Relaxed structures: HfSi2 on Ge(111)

The contact is strained to fit the semiconductor's face, in one or more orientations, and the learned potential PET-MAD chose the terminations. DFT then relaxed each cell, with the semiconductor's middle held.

A periodic cell with two interfaces (Ge81Hf30Si48), relaxed in r2SCAN:
159
Lattice="-8.0266 0 0 2.0067 -10.4269 0 2.3857 4.8175 36.7378" pbc="T T T"
Ge -4.013 -6.951 1.229
Ge 0 -6.951 1.229
Ge -6.02 -3.476 1.229
Ge -2.007 -3.476 1.229
Ge -4.013 0 1.229
Ge 0 0 1.229
Ge -4.013 -9.268 2.048
Ge 0 -9.268 2.048
Ge -6.02 -5.793 2.048
Ge -2.007 -5.793 2.048
Ge -4.013 -2.317 2.048
Ge 0 -2.317 2.048
Ge -4.013 -9.268 4.506
Ge 0 -9.268 4.506
Ge -6.02 -5.793 4.506
Ge -2.007 -5.793 4.506
Ge -4.013 -2.317 4.506
Ge 0 -2.317 4.506
Ge -2.007 -8.11 5.325
Ge 2.007 -8.11 5.325
Ge -4.013 -4.634 5.325
Ge 0 -4.634 5.325
Ge -6.02 -1.159 5.325
Ge -2.007 -1.159 5.325
Ge -6.082 -1.089 7.743
Ge -1.849 -8.159 7.799
Ge 2.055 -8.216 7.758
Ge -3.97 -4.661 7.815
Ge -0.105 -4.586 7.838
Ge -2.039 -1.275 7.803
Ge -6.037 -3.42 8.508
Ge -3.945 -7.06 8.585
Ge 0.197 -6.886 8.659
Ge -4.022 -0.103 8.722
Ge -0.073 -0.08 8.782
Ge -2.047 -3.497 8.966
Ge -0.68 -8.706 10.412
Ge -4.75 -6.035 10.762
Ge -5.377 -2.625 10.789
Ge -6.122 0.975 10.811
Hf -0.026 -3.112 11.369
Hf 0.712 -6.646 11.492
Hf -0.616 0.381 11.519
Hf -3.187 -3.896 11.727
Hf -3.937 -0.375 11.676
Hf -2.597 -7.362 11.821
Si -5.169 -7.929 12.447
Si -5.886 -4.466 12.413
Si -6.518 -1.006 12.372
Si -1.766 -1.7 12.642
Si -1.074 -5.205 12.658
Si -0.38 -8.664 12.847
Si -3.126 -5.662 13.726
Si -3.786 -2.196 13.685
Si -4.497 1.252 13.714
Si 1.012 -2.895 14.017
Si 1.705 -6.373 14.064
Si 0.365 0.575 14.078
Hf -1.534 -3.484 14.747
Hf -0.856 -6.947 14.787
Hf -2.197 -0.035 14.784
Hf -4.875 -4.232 15.037
Hf -5.535 -0.783 15.04
Hf -4.188 -7.71 15.073
Si 1.274 -8.31 15.749
Si 0.603 -4.821 15.743
Si -0.06 -1.365 15.739
Si -2.613 -5.524 16.087
Si -3.286 -2.077 16.075
Si -3.948 1.409 16.079
Si -4.71 -6.019 17.042
Si -5.377 -2.553 17.039
Si -6.041 0.916 17.04
Si 0.129 -6.723 17.374
Si -0.547 -3.251 17.364
Si -1.213 0.219 17.377
Hf -2.44 -7.317 18.081
Hf -3.106 -3.842 18.087
Hf -3.779 -0.376 18.081
Hf 1.575 -4.594 18.357
Hf 0.91 -1.125 18.355
Hf 0.245 2.349 18.355
Si -0.982 -5.189 19.064
Si -1.652 -1.721 19.064
Si -2.32 1.755 19.052
Si -4.184 -5.889 19.395
Si -4.846 -2.413 19.4
Si -5.517 1.059 19.391
Si 1.08 -2.9 20.346
Si 1.748 -6.378 20.351
Si 0.425 0.565 20.361
Si -1.463 -7.087 20.697
Si -2.141 -3.606 20.699
Si -2.802 -0.138 20.698
Hf -4.701 -4.203 21.4
Hf -5.364 -0.725 21.393
Hf -6.028 2.752 21.37
Hf -0.001 -4.939 21.661
Hf -0.671 -1.48 21.667
Hf -1.325 1.99 21.652
Si -2.567 -5.54 22.357
Si -3.232 -2.07 22.403
Si -3.899 1.41 22.369
Si 2.273 -6.266 22.724
Si 1.582 -2.761 22.705
Si 0.955 0.743 22.747
Si 0.162 -6.732 23.614
Si -1.159 0.221 23.646
Si -0.437 -3.221 23.798
Si -3.709 -3.956 24.067
Si -4.37 -0.507 24.065
Si -5.068 2.989 24.07
Hf 1.69 -4.56 24.622
Hf 1.064 -1.084 24.629
Hf -1.571 -5.325 24.849
Hf 0.346 2.38 24.771
Hf -2.901 1.654 24.938
Hf -2.232 -1.822 25.022
Ge -4.156 -5.839 25.681
Ge -4.859 -2.437 25.725
Ge -5.459 1.048 25.656
Ge 0.422 -6.588 26.087
Ge -0.833 0.243 26.112
Ge -1.708 -2.174 27.833
Ge -3.641 1.332 27.888
Ge -3.612 -5.662 28.12
Ge 0.297 1.357 28.131
Ge 2.438 -2.07 28.153
Ge 0.403 -5.586 28.335
Ge -1.654 -4.391 28.931
Ge 0.286 -1.034 28.904
Ge -3.565 -0.937 28.936
Ge -5.616 2.432 28.923
Ge 2.454 -4.413 28.951
Ge -1.702 2.488 29.008
Ge -1.628 -4.451 31.413
Ge 2.386 -4.451 31.413
Ge -3.634 -0.975 31.413
Ge 0.379 -0.975 31.413
Ge -5.641 2.5 31.413
Ge -1.628 2.5 31.413
Ge -3.634 -3.292 32.232
Ge 0.379 -3.292 32.232
Ge -1.628 0.183 32.232
Ge 2.386 0.183 32.232
Ge -3.634 3.659 32.232
Ge 0.379 3.659 32.232
Ge -3.634 -3.292 34.69
Ge 0.379 -3.292 34.69
Ge -1.628 0.183 34.69
Ge 2.386 0.183 34.69
Ge -3.634 3.659 34.69
Ge 0.379 3.659 34.69
Ge -3.634 -5.609 35.509
Ge 0.379 -5.609 35.509
Ge -1.628 -2.134 35.509
Ge 2.386 -2.134 35.509
Ge -3.634 1.342 35.509
Ge 0.379 1.342 35.509

A periodic cell with two interfaces (Ge59Hf18Si24), relaxed in r2SCAN:
101
Lattice="0 6.9512 0 -8.0266 0 0 -3.2026 2.3174 36.6184" pbc="T T T"
Ge -6.02 3.476 1.229
Ge -2.007 3.476 1.229
Ge -8.027 6.951 1.229
Ge -4.013 6.951 1.229
Ge -6.02 1.159 2.048
Ge -2.007 1.159 2.048
Ge -8.027 4.634 2.048
Ge -4.013 4.634 2.048
Ge -6.02 1.159 4.506
Ge -2.007 1.159 4.506
Ge -8.027 4.634 4.506
Ge -4.013 4.634 4.506
Ge -8.027 2.317 5.325
Ge -4.013 2.317 5.325
Ge -6.02 5.793 5.325
Ge -2.007 5.793 5.325
Ge -8.066 2.195 7.747
Ge -4.029 2.292 7.801
Ge -1.941 5.799 7.773
Ge -6.077 5.822 7.86
Ge -6.1 3.443 8.504
Ge -1.992 3.458 8.501
Ge -3.971 6.896 8.55
Ge -8.058 6.914 8.956
Ge -6.681 3.356 10.892
Ge -1.739 3.375 10.923
Ge -3.189 6.855 10.852
Ge -8.182 1.379 11.33
Ge -8.161 5.328 11.348
Ge -5.137 6.859 12.287
Ge -4.797 3.378 12.448
Hf -2.678 1.653 12.861
Hf -2.669 5.099 12.858
Hf -7.513 6.846 13.627
Hf -7.445 3.381 13.681
Si -5.283 1.625 14.131
Si -5.28 5.13 14.129
Si -2.282 3.375 14.833
Si -2.31 6.851 14.806
Si -8.775 1.632 15.193
Si -8.778 5.118 15.198
Si -5.785 3.378 15.924
Si -5.789 6.853 15.928
Hf -3.614 1.634 16.429
Hf -3.607 5.116 16.43
Hf -8.322 3.376 17.185
Hf -8.342 6.851 17.172
Si -6.182 1.646 17.695
Si -6.181 5.106 17.696
Si -3.184 3.377 18.416
Si -3.195 6.85 18.408
Si -9.665 1.631 18.754
Si -9.662 5.12 18.752
Si -6.699 3.374 19.463
Si -6.681 6.856 19.455
Hf -4.518 1.626 19.975
Hf -4.514 5.126 19.984
Hf -9.272 3.376 20.723
Hf -9.257 6.847 20.768
Si -7.088 1.617 21.233
Si -7.1 5.137 21.234
Si -4.013 3.369 21.958
Si -4.046 6.862 21.99
Si -2.462 1.623 22.395
Si -2.472 5.126 22.4
Si -7.568 3.389 22.925
Si -7.541 6.849 23.091
Hf -5.44 1.684 23.401
Hf -5.42 5.097 23.372
Hf -2.409 3.36 24.368
Hf -10.025 6.814 24.475
Ge -8.078 1.912 24.909
Ge -8.023 4.793 24.951
Ge -3.962 5.381 25.679
Ge -3.986 8.272 25.737
Hf -6.596 6.878 25.918
Hf -5.673 3.416 26.085
Ge -9.278 5.908 27.6
Ge -7.343 2.245 27.944
Ge -3.332 2.32 27.964
Ge -5.144 5.76 28.044
Ge -9.301 3.58 28.696
Ge -7.334 6.909 28.838
Ge -5.332 3.424 28.901
Ge -3.134 6.958 28.873
Ge -9.223 3.476 31.294
Ge -5.209 3.476 31.294
Ge -7.216 6.952 31.294
Ge -3.203 6.952 31.294
Ge -7.216 4.634 32.113
Ge -3.203 4.634 32.113
Ge -9.223 8.11 32.113
Ge -5.209 8.11 32.113
Ge -7.216 4.634 34.57
Ge -3.203 4.634 34.57
Ge -9.223 8.11 34.57
Ge -5.209 8.11 34.57
Ge -7.216 2.317 35.39
Ge -3.203 2.317 35.39
Ge -9.223 5.793 35.39
Ge -5.209 5.793 35.39

A periodic cell with two interfaces (Ge100Hf32Si48), relaxed in r2SCAN:
180
Lattice="0 6.9512 0 -14.0466 -3.4756 0 6.7993 3.5007 36.2213" pbc="T T T"
Ge -12.04 0 1.229
Ge -8.027 0 1.229
Ge -4.013 0 1.229
Ge -10.033 3.476 1.229
Ge -6.02 3.476 1.229
Ge -2.007 3.476 1.229
Ge 0 6.951 1.229
Ge -12.04 -2.317 2.048
Ge -10.033 1.159 2.048
Ge -6.02 1.159 2.048
Ge -2.007 1.158 2.048
Ge -8.027 4.634 2.048
Ge -4.013 4.634 2.048
Ge 0 4.634 2.048
Ge -12.04 -2.317 4.506
Ge -10.033 1.159 4.506
Ge -6.02 1.159 4.506
Ge -2.007 1.158 4.506
Ge -8.027 4.634 4.506
Ge -4.013 4.634 4.506
Ge 0 4.634 4.506
Ge -10.033 -1.159 5.325
Ge -6.02 -1.159 5.325
Ge -12.04 2.317 5.325
Ge -8.027 2.317 5.325
Ge -4.013 2.317 5.325
Ge 0 2.317 5.325
Ge -2.007 5.793 5.325
Ge -9.959 -1.171 7.765
Ge -12.098 2.307 7.763
Ge -8.117 2.33 7.788
Ge 0.101 2.334 7.79
Ge -6 5.777 7.763
Ge -2.013 5.78 7.763
Ge -4.004 2.376 7.901
Ge -4.006 -0.001 8.545
Ge -11.892 0.009 8.649
Ge -7.955 0.008 8.563
Ge -10.163 3.481 8.645
Ge -0.054 6.961 8.557
Ge -6.167 3.492 8.746
Ge -1.846 3.5 8.761
Ge -11.063 0.02 11.014
Ge -7.53 0.018 10.961
Ge -3.997 -0.004 10.954
Ge -10.97 3.499 11.006
Ge -7.391 3.5 11.048
Ge -0.458 6.961 10.953
Ge -0.587 3.484 11.079
Ge -3.995 3.473 11.664
Hf 1.269 1.747 12.133
Hf -9.258 1.756 12.136
Hf -9.225 5.219 12.14
Hf 1.243 5.217 12.142
Hf -5.78 1.702 12.205
Hf -2.213 1.695 12.199
Hf -2.216 5.248 12.211
Hf -5.762 5.255 12.222
Si -11.016 -1.73 14.272
Si -9.265 0.007 14.296
Si -5.756 0.003 14.35
Si -11.018 1.746 14.275
Si -7.516 1.742 14.306
Si -3.991 1.736 14.331
Si -0.47 1.741 14.3
Si -9.264 3.484 14.296
Si -5.759 3.479 14.339
Si -2.227 3.479 14.335
Si 1.278 3.481 14.294
Si -7.514 5.224 14.306
Si -3.991 5.224 14.336
Si -0.472 5.22 14.304
Si -2.227 6.955 14.346
Si 1.278 6.958 14.298
Hf -7.507 0.006 16.498
Hf -3.989 0.005 16.513
Hf -7.51 3.482 16.495
Hf -3.99 3.48 16.492
Hf -0.475 3.48 16.489
Hf 3.032 3.481 16.467
Hf -0.479 6.958 16.498
Hf 3.025 6.959 16.472
Si -9.266 1.744 17.335
Si -5.747 1.746 17.343
Si -2.233 1.747 17.347
Si 1.274 1.746 17.338
Si -9.266 5.22 17.338
Si -5.747 5.215 17.341
Si -2.232 5.213 17.346
Si 1.276 5.217 17.333
Si -7.504 1.741 18.872
Si -3.986 1.744 18.881
Si -0.483 1.745 18.883
Si 3.026 1.75 18.87
Si -7.503 5.224 18.875
Si -3.986 5.219 18.879
Si -0.481 5.217 18.878
Si 3.026 5.216 18.868
Hf -9.262 0.008 19.722
Hf -5.741 0.006 19.722
Hf -9.262 3.482 19.697
Hf -5.744 3.482 19.719
Hf 1.266 3.483 19.724
Hf -2.231 6.956 19.749
Hf 1.271 6.957 19.715
Hf -2.238 3.482 19.754
Si -7.495 0.008 21.879
Si -5.736 1.746 21.911
Si -2.235 1.742 21.947
Si 1.265 1.742 21.909
Si -9.261 1.752 21.884
Si -7.497 3.484 21.865
Si -3.989 3.481 21.925
Si -0.483 3.482 21.924
Si 3.021 3.483 21.882
Si -9.259 5.213 21.878
Si -5.738 5.216 21.911
Si -2.237 5.218 21.95
Si 1.262 5.221 21.914
Si -3.99 6.956 21.924
Si -0.484 6.957 21.923
Si 3.021 6.958 21.867
Hf -7.474 1.792 24.01
Hf -7.486 5.18 23.994
Hf 3.001 5.269 24.011
Hf 3.011 8.657 23.994
Hf -4.002 1.731 24.087
Hf -0.439 1.75 24.082
Hf -4.034 5.226 24.082
Hf -0.468 5.211 24.09
Ge -9.26 0.013 24.509
Ge -5.869 -0.005 25.171
Ge -2.192 3.467 25.211
Ge 1.398 3.471 25.182
Ge -2.28 6.943 25.205
Ge -9.26 3.491 25.26
Ge -5.728 3.471 25.268
Ge 1.256 6.952 25.266
Ge -7.096 0.003 27.467
Ge 2.625 3.477 27.472
Ge -1.372 3.491 27.571
Ge -3.098 6.968 27.569
Ge -5.308 3.489 27.662
Ge 0.837 6.965 27.66
Ge 4.788 6.973 27.67
Ge 4.789 4.596 28.318
Ge -5.147 1.167 28.432
Ge 0.678 4.643 28.433
Ge -1.166 1.194 28.457
Ge -7.266 4.67 28.457
Ge -3.304 4.67 28.457
Ge 2.797 8.144 28.458
Ge -5.241 1.184 30.896
Ge -7.247 4.659 30.896
Ge -3.234 4.659 30.896
Ge 0.779 4.659 30.896
Ge 4.793 4.659 30.896
Ge -1.227 8.135 30.896
Ge 2.786 8.135 30.896
Ge -7.247 2.342 31.716
Ge -3.234 2.342 31.716
Ge 0.779 2.342 31.716
Ge -5.241 5.818 31.716
Ge -1.227 5.818 31.716
Ge 2.786 5.818 31.716
Ge 4.793 9.293 31.716
Ge -7.247 2.342 34.173
Ge -3.234 2.342 34.173
Ge 0.779 2.342 34.173
Ge -5.241 5.818 34.173
Ge -1.227 5.818 34.173
Ge 2.786 5.818 34.173
Ge 4.793 9.293 34.173
Ge -7.247 0.025 34.992
Ge -5.241 3.501 34.992
Ge -1.227 3.501 34.992
Ge 2.786 3.501 34.992
Ge -3.234 6.976 34.992
Ge 0.779 6.976 34.992
Ge 4.793 6.976 34.992

A periodic cell with two interfaces (Ge89Hf31Si48), relaxed in r2SCAN:
168
Lattice="-8.0266 0 0 2.0067 -10.4269 0 1.5933 -2.66 38.7872" pbc="T T T"
Ge -2.007 -10.427 1.229
Ge 2.007 -10.427 1.229
Ge -4.013 -6.951 1.229
Ge 0 -6.951 1.229
Ge -6.02 -3.476 1.229
Ge -2.007 -3.476 1.229
Ge -4.013 -9.268 2.048
Ge 0 -9.268 2.048
Ge -6.02 -5.793 2.048
Ge -2.007 -5.793 2.048
Ge -4.013 -2.317 2.048
Ge 0 -2.317 2.048
Ge -4.013 -9.268 4.506
Ge 0 -9.268 4.506
Ge -6.02 -5.793 4.506
Ge -2.007 -5.793 4.506
Ge -4.013 -2.317 4.506
Ge 0 -2.317 4.506
Ge -6.02 -8.11 5.325
Ge -2.007 -8.11 5.325
Ge -4.013 -4.634 5.325
Ge 0 -4.634 5.325
Ge -6.02 -1.159 5.325
Ge -2.007 -1.159 5.325
Ge -6.077 -8.165 7.806
Ge -2.105 -8.128 7.801
Ge 0.082 -4.57 7.793
Ge -4.022 -4.506 7.836
Ge -5.928 -1.213 7.753
Ge -1.986 -1.051 7.777
Ge 2.117 -10.507 8.623
Ge -4.16 -6.937 8.634
Ge -0.033 -7.007 8.72
Ge -2.009 -10.443 8.754
Ge -1.863 -3.272 8.752
Ge -5.991 -3.386 8.949
Hf -2.117 -5.68 9.773
Ge 0.674 -5.085 10.806
Ge -0.03 -1.464 10.776
Ge 1.384 -8.566 10.899
Ge -2.51 -11.09 11.214
Ge -3.179 -7.836 11.256
Ge -3.895 -4.279 11.285
Hf -1.313 -3.635 12.031
Hf -6.088 -2.917 12.016
Hf 0.024 -10.623 12.143
Hf -0.637 -7.185 12.06
Hf -5.41 -6.431 12.237
Hf -4.707 -9.87 12.295
Si -2.806 -5.815 12.941
Si -3.471 -2.336 12.884
Si -2.097 -9.276 13.002
Si 1.128 -8.557 13.339
Si 0.446 -5.086 13.295
Si -0.189 -1.628 13.297
Si -5.49 -4.576 14.184
Si -6.131 -1.171 14.202
Si -4.809 -8.067 14.255
Si -0.966 -10.884 14.624
Si -1.641 -7.375 14.633
Si -2.302 -3.909 14.596
Hf 1.61 -10.28 15.309
Hf 0.923 -6.781 15.331
Hf 0.273 -3.315 15.319
Hf -3.093 -9.52 15.6
Hf -3.78 -6.031 15.609
Hf -4.431 -2.574 15.592
Si -0.535 -8.921 16.298
Si -1.214 -5.44 16.29
Si -1.873 -1.986 16.292
Si -5.346 -8.217 16.623
Si -6.01 -4.737 16.615
Si -6.668 -1.273 16.614
Si -2.579 -11.215 17.591
Si -3.246 -7.725 17.59
Si -3.922 -4.255 17.592
Si 0.62 -10.514 17.922
Si -0.052 -7.035 17.926
Si -0.719 -3.56 17.928
Hf -4.848 -9.913 18.626
Hf -5.52 -6.434 18.626
Hf -6.187 -2.963 18.625
Hf -1.504 -9.165 18.903
Hf -2.175 -5.681 18.905
Hf -2.843 -2.21 18.903
Si 1.056 -8.564 19.628
Si 0.388 -5.085 19.621
Si -0.282 -1.613 19.621
Si -3.771 -7.869 19.944
Si -4.445 -4.392 19.945
Si -3.108 -11.336 19.95
Si -0.999 -10.854 20.898
Si -1.667 -7.375 20.895
Si -2.34 -3.903 20.909
Si 2.212 -10.153 21.248
Si 1.538 -6.683 21.24
Si 0.862 -3.2 21.236
Hf -3.934 -6.081 21.92
Hf -4.607 -2.61 21.923
Hf -3.256 -9.549 21.96
Hf 0.081 -8.807 22.233
Hf -0.589 -5.325 22.22
Hf -1.26 -1.855 22.222
Si -6.065 -4.742 22.936
Si -4.724 -11.672 22.96
Si -5.395 -8.203 22.959
Si -1.5 -11.007 23.239
Si -2.174 -7.465 23.255
Si -2.852 -4.045 23.269
Si -0.167 -7.021 24.316
Si -0.762 -3.535 24.292
Si 0.496 -10.542 24.351
Si -4.901 -6.29 24.505
Si -5.602 -2.849 24.505
Si -4.27 -9.809 24.593
Hf -1.66 -9.204 25.143
Hf -3 -2.265 25.218
Hf -2.317 -5.694 25.266
Hf 1.638 -8.437 25.524
Hf 1.016 -4.978 25.529
Hf 2.326 -11.916 25.569
Ge -3.049 -11.351 26.303
Ge -3.747 -7.792 26.316
Ge -4.481 -4.33 26.414
Ge -1.122 -3.741 26.823
Ge -0.268 -8.791 27.419
Ge -6.372 -2.831 27.591
Ge -0.127 -12.058 27.741
Ge -5.254 -6.358 27.735
Ge 0.083 -6.384 27.721
Ge 1.687 -10.27 27.815
Ge -2.617 -9.463 27.877
Ge -4.471 -6.134 30.126
Ge -6.406 -2.678 30.114
Ge -2.354 -2.584 30.073
Ge 1.69 -9.696 30.206
Ge -0.349 -6.124 30.159
Ge -2.401 -9.583 30.316
Ge -2.413 -4.955 30.886
Ge -2.389 -11.95 30.981
Ge 1.639 -11.973 31.05
Ge -0.327 -8.451 30.992
Ge -4.424 -8.42 31.029
Ge 1.614 -4.955 31.032
Ge -2.42 -11.928 33.462
Ge 1.593 -11.928 33.462
Ge -4.427 -8.453 33.462
Ge -0.413 -8.453 33.462
Ge -2.42 -4.977 33.462
Ge 1.593 -4.977 33.462
Ge -4.427 -10.77 34.282
Ge -0.413 -10.77 34.282
Ge -2.42 -7.294 34.282
Ge 1.593 -7.294 34.282
Ge -4.427 -3.818 34.282
Ge -0.413 -3.818 34.282
Ge -4.427 -10.77 36.739
Ge -0.413 -10.77 36.739
Ge -2.42 -7.294 36.739
Ge 1.593 -7.294 36.739
Ge -4.427 -3.818 36.739
Ge -0.413 -3.818 36.739
Ge -2.42 -9.611 37.558
Ge 1.593 -9.611 37.558
Ge -4.427 -6.136 37.558
Ge -0.413 -6.136 37.558
Ge -6.433 -2.66 37.558
Ge -2.42 -2.66 37.558
